Relaxed structures from a DFT study of these cases:
- the Cl-Cl pair (Cl on Cu's site) in Cu (Fm-3m); 108-site supercell
- Cl on Cu's site in Cu (Fm-3m); 108-site supercell

They can include metastable forms, forms that only their symmetry keeps from distorting, and reference structures, such as a clean host or a free molecule. Many lattices were held, and may come from another functional. Learned potentials proposed many of the starting structures, and made any amorphous part.

A supercell with Cl in place of Cu and Cl in place of Cu (2 Cl and 106 Cu atoms), relaxed in r2SCAN:
108
Lattice="0 0 10.7158 10.7158 0 0 0 10.7158 0" pbc="T T T"
Cu 3.553 0.002 0
Cu 0.054 0.06 0
Cl 6.978 0.108 0
Cu 1.807 1.811 0
Cu 8.99 1.84 0
Cu 5.292 1.859 0
Cu 0.025 3.593 0
Cu 3.559 3.586 0
Cu 7.144 3.59 0
Cu 1.8 5.345 0
Cu 5.335 5.337 0
Cu 8.932 5.339 0
Cu 0.073 7.078 0
Cu 3.551 7.121 0
Cu 7.077 7.084 0
Cl 9.038 8.764 0
Cu 1.804 8.93 0
Cu 5.298 8.863 0
Cu 1.796 0.011 1.797
Cu 0.023 1.809 1.802
Cu 3.564 1.794 1.798
Cu 1.792 3.578 1.793
Cu 5.35 3.579 1.799
Cu 8.941 3.582 1.797
Cu 7.134 5.348 1.799
Cu 0.008 5.35 1.798
Cu 3.565 5.351 1.794
Cu 1.793 7.136 1.799
Cu 5.334 7.12 1.806
Cu 3.562 8.92 1.799
Cu 8.997 0.067 1.919
Cu 7.156 1.854 1.869
Cu 8.922 7.076 1.877
Cu 0.068 8.942 1.869
Cu 7.077 8.863 1.929
Cu 5.29 10.707 1.877
Cu 0.04 0.017 3.614
Cu 3.548 0.011 3.596
Cu 7.141 0.006 3.611
Cu 1.796 1.806 3.579
Cu 5.345 1.801 3.588
Cu 8.946 1.826 3.614
Cu 0.02 3.582 3.579
Cu 3.566 3.577 3.576
Cu 7.134 3.594 3.595
Cu 5.338 5.346 3.58
Cu 8.941 5.334 3.596
Cu 1.791 5.352 3.576
Cu 0.015 7.131 3.588
Cu 3.56 7.124 3.58
Cu 7.127 7.103 3.618
Cu 1.808 8.92 3.595
Cu 5.317 8.913 3.618
Cu 8.936 8.927 3.611
Cu 1.801 0.011 5.358
Cu 5.337 0.012 5.358
Cu 8.946 0.016 5.358
Cu 0.024 1.81 5.358
Cu 3.565 1.806 5.358
Cu 7.134 1.807 5.358
Cu 1.797 3.583 5.358
Cu 5.338 3.577 5.358
Cu 8.941 3.587 5.358
Cu 3.559 5.345 5.358
Cu 7.134 5.34 5.358
Cu 0.02 5.351 5.358
Cu 1.791 7.124 5.358
Cu 5.333 7.119 5.358
Cu 8.942 7.123 5.358
Cu 0.021 8.92 5.358
Cu 3.554 8.92 5.358
Cu 7.131 8.917 5.358
Cu 0.04 0.017 7.102
Cu 3.548 0.011 7.12
Cu 7.141 0.006 7.105
Cu 1.796 1.806 7.137
Cu 5.345 1.801 7.128
Cu 8.946 1.826 7.102
Cu 0.02 3.582 7.137
Cu 3.566 3.577 7.14
Cu 7.134 3.594 7.121
Cu 5.338 5.346 7.136
Cu 8.941 5.334 7.12
Cu 1.791 5.352 7.14
Cu 0.015 7.131 7.128
Cu 3.56 7.124 7.136
Cu 7.127 7.103 7.098
Cu 1.808 8.92 7.121
Cu 5.317 8.913 7.098
Cu 8.936 8.927 7.105
Cu 8.997 0.067 8.797
Cu 7.156 1.854 8.847
Cu 8.922 7.076 8.839
Cu 0.068 8.942 8.847
Cu 7.077 8.863 8.787
Cu 5.29 10.707 8.839
Cu 1.796 0.011 8.918
Cu 0.023 1.809 8.914
Cu 3.564 1.794 8.918
Cu 1.792 3.578 8.923
Cu 5.35 3.579 8.916
Cu 8.941 3.582 8.918
Cu 7.134 5.348 8.917
Cu 0.008 5.35 8.918
Cu 3.565 5.351 8.922
Cu 1.793 7.136 8.916
Cu 5.334 7.12 8.91
Cu 3.562 8.92 8.917

A supercell with Cl in place of Cu and Cl in place of Cu (2 Cl and 106 Cu atoms), relaxed in r2SCAN:
108
Lattice="0 0 10.7158 10.7158 0 0 0 10.7158 0" pbc="T T T"
Cl 3.628 0 0
Cl 6.82 0 0
Cu 10.7 0 0
Cu 1.732 1.845 0
Cu 8.972 1.83 0
Cu 5.357 1.974 0
Cu -0.001 3.606 0
Cu 3.545 3.618 0
Cu 7.18 3.616 0
Cu 1.772 5.358 0
Cu 5.363 5.358 0
Cu 8.948 5.358 0
Cu -0.001 7.11 0
Cu 3.545 7.098 0
Cu 7.18 7.1 0
Cu 5.357 8.742 0
Cu 1.732 8.871 0
Cu 8.972 8.886 0
Cu 1.732 0 1.845
Cu 8.972 0 1.83
Cu 10.711 1.794 1.794
Cu 1.771 3.584 1.799
Cu 5.359 3.612 1.817
Cu 8.944 3.585 1.798
Cu -0.001 5.358 1.798
Cu 3.554 5.358 1.807
Cu 7.161 5.358 1.806
Cu 1.771 7.132 1.799
Cu 5.359 7.104 1.817
Cu 8.944 7.131 1.798
Cu 10.711 8.922 1.794
Cu 3.567 1.864 1.864
Cu 7.161 1.865 1.865
Cu 3.567 8.851 1.864
Cu 7.161 8.851 1.865
Cu 5.357 0 1.974
Cu -0.001 0 3.606
Cu 3.545 0 3.618
Cu 7.18 0 3.616
Cu 1.771 1.799 3.584
Cu 5.359 1.817 3.612
Cu 8.944 1.798 3.585
Cu 3.557 3.603 3.603
Cu 7.157 3.604 3.604
Cu 10.715 3.579 3.579
Cu 1.768 5.358 3.583
Cu 5.358 5.358 3.59
Cu 8.946 5.358 3.583
Cu 3.557 7.113 3.603
Cu 7.157 7.112 3.604
Cu 10.715 7.137 3.579
Cu 1.771 8.917 3.584
Cu 5.359 8.899 3.612
Cu 8.944 8.918 3.585
Cu 1.772 0 5.358
Cu 5.363 0 5.358
Cu 8.948 0 5.358
Cu -0.001 1.798 5.358
Cu 3.554 1.807 5.358
Cu 7.161 1.806 5.358
Cu 1.768 3.583 5.358
Cu 5.358 3.59 5.358
Cu 8.946 3.583 5.358
Cu -0.001 5.358 5.358
Cu 3.559 5.358 5.358
Cu 7.158 5.358 5.358
Cu 1.768 7.133 5.358
Cu 5.358 7.126 5.358
Cu 8.946 7.133 5.358
Cu -0.001 8.918 5.358
Cu 3.554 8.909 5.358
Cu 7.161 8.91 5.358
Cu -0.001 0 7.11
Cu 3.545 0 7.098
Cu 7.18 0 7.1
Cu 1.771 1.799 7.132
Cu 5.359 1.817 7.104
Cu 8.944 1.798 7.131
Cu 3.557 3.603 7.113
Cu 7.157 3.604 7.112
Cu 10.715 3.579 7.137
Cu 1.768 5.358 7.133
Cu 5.358 5.358 7.126
Cu 8.946 5.358 7.133
Cu 3.557 7.113 7.113
Cu 7.157 7.112 7.112
Cu 10.715 7.137 7.137
Cu 1.771 8.917 7.132
Cu 5.359 8.899 7.104
Cu 8.944 8.918 7.131
Cu 5.357 0 8.742
Cu 1.732 0 8.871
Cu 8.972 0 8.886
Cu 10.711 1.794 8.922
Cu 3.567 1.864 8.851
Cu 7.161 1.865 8.851
Cu 1.771 3.584 8.917
Cu 5.359 3.612 8.899
Cu 8.944 3.585 8.918
Cu -0.001 5.358 8.918
Cu 3.554 5.358 8.909
Cu 7.161 5.358 8.91
Cu 1.771 7.132 8.917
Cu 5.359 7.104 8.899
Cu 8.944 7.131 8.918
Cu 3.567 8.851 8.851
Cu 7.161 8.851 8.851
Cu 10.711 8.922 8.922

A supercell with Cl in place of Cu and Cl in place of Cu (2 Cl and 106 Cu atoms), relaxed in r2SCAN:
108
Lattice="0 0 10.7158 10.7158 0 0 0 10.7158 0" pbc="T T T"
Cu 1.805 1.795 0.018
Cu 5.28 1.85 0.009
Cu 0.029 3.601 0.004
Cu 3.55 3.599 0.001
Cu 7.14 3.593 -0.001
Cu 1.793 5.365 0.002
Cu 5.344 5.362 0
Cu 8.939 5.377 0.018
Cu 0.027 7.122 0.001
Cu 3.552 7.124 0.003
Cu 1.79 8.915 0
Cu 8.993 8.852 0.009
Cu 0.021 10.712 -0.001
Cl 7.127 10.699 0.271
Cu 0.026 1.8 1.794
Cu 3.559 1.799 1.792
Cu 1.793 3.587 1.789
Cu 5.34 3.598 1.789
Cu 8.943 3.598 1.794
Cu 0.015 5.364 1.789
Cu 3.564 5.364 1.79
Cu 7.137 5.365 1.785
Cu 1.792 7.136 1.79
Cu 5.338 7.128 1.788
Cu 8.943 7.131 1.792
Cu 0.026 8.912 1.789
Cu 3.556 8.91 1.788
Cu 1.793 10.709 1.785
Cu 7.134 1.874 1.854
Cu 7.133 8.837 1.851
Cu 5.265 10.705 1.851
Cu 9.018 10.706 1.854
Cu 1.81 1.795 3.559
Cu 5.325 1.797 3.564
Cu 8.944 1.8 3.55
Cu 0.019 3.591 3.566
Cu 3.565 3.588 3.572
Cu 7.133 3.605 3.579
Cu 1.793 5.365 3.572
Cu 5.342 5.365 3.572
Cu 8.939 5.382 3.559
Cu 0.016 7.137 3.572
Cu 3.565 7.137 3.572
Cu 7.135 7.12 3.584
Cu 1.793 8.914 3.572
Cu 5.339 8.911 3.578
Cu 8.941 8.897 3.564
Cu 0.033 10.705 3.579
Cu 3.548 10.707 3.584
Cu 7.13 10.702 3.594
Cu 0.093 1.797 5.293
Cu 7.056 1.796 5.29
Cu 8.941 3.664 5.293
Cu 8.94 10.628 5.29
Cu 3.565 1.793 5.358
Cu 1.802 3.592 5.356
Cu 5.332 3.59 5.355
Cu 0.02 5.374 5.356
Cu 3.566 5.366 5.353
Cu 7.131 5.371 5.352
Cu 1.794 7.138 5.353
Cu 5.343 7.137 5.355
Cu 8.937 7.137 5.358
Cu 0.018 8.904 5.355
Cu 3.565 8.915 5.355
Cu 7.13 8.904 5.35
Cu 1.799 10.703 5.352
Cu 5.332 10.702 5.35
Cl 8.947 1.803 6.873
Cu 1.805 1.792 7.147
Cu 5.336 1.79 7.144
Cu 3.568 3.586 7.144
Cu 7.08 3.65 7.135
Cu 1.806 5.378 7.141
Cu 5.331 5.38 7.143
Cu 8.936 5.377 7.147
Cu 0.014 7.14 7.144
Cu 3.565 7.137 7.142
Cu 7.135 7.125 7.126
Cu 1.808 8.903 7.143
Cu 5.329 8.9 7.14
Cu 8.934 8.908 7.144
Cu 0.078 10.652 7.135
Cu 3.553 10.707 7.126
Cu 7.083 10.655 7.146
Cu 0.063 3.635 7.152
Cu 3.563 1.79 8.932
Cu 7.098 1.832 8.93
Cu 1.795 3.58 8.929
Cu 5.341 3.589 8.93
Cu 0.008 5.367 8.929
Cu 3.566 5.363 8.93
Cu 7.14 5.367 8.927
Cu 1.791 7.138 8.93
Cu 5.35 7.135 8.93
Cu 8.934 7.135 8.932
Cu 0.017 8.913 8.93
Cu 3.563 8.922 8.93
Cu 7.137 8.879 8.885
Cu 1.795 10.712 8.927
Cu 5.307 10.709 8.885
Cu 8.976 10.67 8.93
Cu 0.051 1.793 8.975
Cu 8.936 3.623 8.975
Cu 8.991 1.847 10.714
Cu 7.138 7.124 10.712
Cu 5.295 8.867 10.708
Cu 3.552 10.71 10.712
